Relaxed structures: InAs/In0.625Ga0.375As on In0.625Ga0.375As(001)

Each layer is strained to the substrate's lattice, and an alloy is one quasirandom cell.

Bulk InAs, strained in its (001) plane (InAs), relaxed in r2SCAN+rVV10:
{"group": "I-4m2", "cell": {"a": 4.188, "c": 6.266}, "sites": [["As", "2d", 0, 0.5, 0.75], ["In", "2a", 0, 0, 0]]}

A superlattice of the two layers (48 As, 7 Ga and 41 In atoms), relaxed in r2SCAN:
96
Lattice="8.3764 0 0 0 8.3764 0 0 0 36.5821" pbc="T T T"
In 0.012 0 0.826
In 4.179 0 0.88
In 0.014 4.188 0.876
In 4.179 4.188 0.886
As 2.081 0 2.425
As 6.299 0 2.402
As 2.093 4.188 2.446
As 6.288 4.188 2.421
In 2.092 2.088 3.99
In 6.29 2.089 3.973
In 2.092 6.288 3.99
In 6.29 6.288 3.973
As 4.196 2.091 5.535
As 8.374 2.093 5.543
As 4.196 6.285 5.535
As 8.374 6.283 5.543
In 0.001 0 7.1
In 4.193 0 7.097
In 0.001 4.188 7.099
In 4.193 4.188 7.094
As 2.097 0 8.651
As 6.285 0 8.655
As 2.096 4.188 8.655
As 6.285 4.188 8.658
In 2.093 2.091 10.212
In 6.288 2.092 10.214
In 2.093 6.285 10.212
In 6.288 6.285 10.214
As 0.002 2.082 11.778
As 4.191 2.091 11.762
As 0.002 6.294 11.778
As 4.191 6.285 11.762
In 4.192 0 13.322
In 0 4.188 13.317
In 4.192 4.188 13.312
In 0 0 13.362
As 2.117 0 14.901
As 6.263 0 14.908
As 2.098 4.188 14.862
As 6.281 4.188 14.87
In 2.118 2.112 16.438
In 6.26 2.112 16.449
In 2.118 6.265 16.438
In 6.26 6.265 16.449
As 0.006 2.091 17.96
As 4.183 2.184 18.045
As 4.183 6.192 18.045
As 0.006 6.285 17.96
In 0.01 0 19.513
In 4.179 0 19.511
In 0.01 4.188 19.505
Ga 4.179 4.188 19.47
As 2.212 4.188 20.948
As 6.166 4.188 20.909
As 6.283 0 21.044
As 2.095 0 21.082
In 6.24 2.137 22.528
In 6.24 6.239 22.528
In 2.138 2.136 22.579
In 2.138 6.24 22.58
As 8.352 2.204 24.057
As 8.352 6.172 24.057
As 4.217 2.093 24.176
As 4.216 6.283 24.176
Ga 4.225 0 25.519
In 8.326 0 25.496
Ga 4.22 4.188 25.501
Ga 8.334 4.188 25.487
As 2.088 4.188 26.749
As 2.192 0 26.86
As 6.275 4.188 26.917
As 6.17 0 27.032
In 2.127 2.134 28.343
Ga 6.238 2.134 28.342
In 2.127 6.242 28.343
Ga 6.238 6.243 28.342
As 8.271 2.096 29.715
As 8.271 6.281 29.715
As 4.285 2.207 29.842
As 4.285 6.17 29.842
In 4.232 0 31.277
In 8.327 0 31.268
Ga 4.237 4.188 31.301
In 8.336 4.188 31.272
As 2.189 4.188 32.682
As 2.089 0 32.767
As 6.193 4.188 32.782
As 6.283 0 32.871
In 2.116 2.117 34.298
In 2.116 6.259 34.298
In 6.266 2.119 34.373
In 6.266 6.258 34.373
As 0.024 2.118 35.87
As 4.169 2.097 35.913
As 0.024 6.258 35.87
As 4.169 6.279 35.913
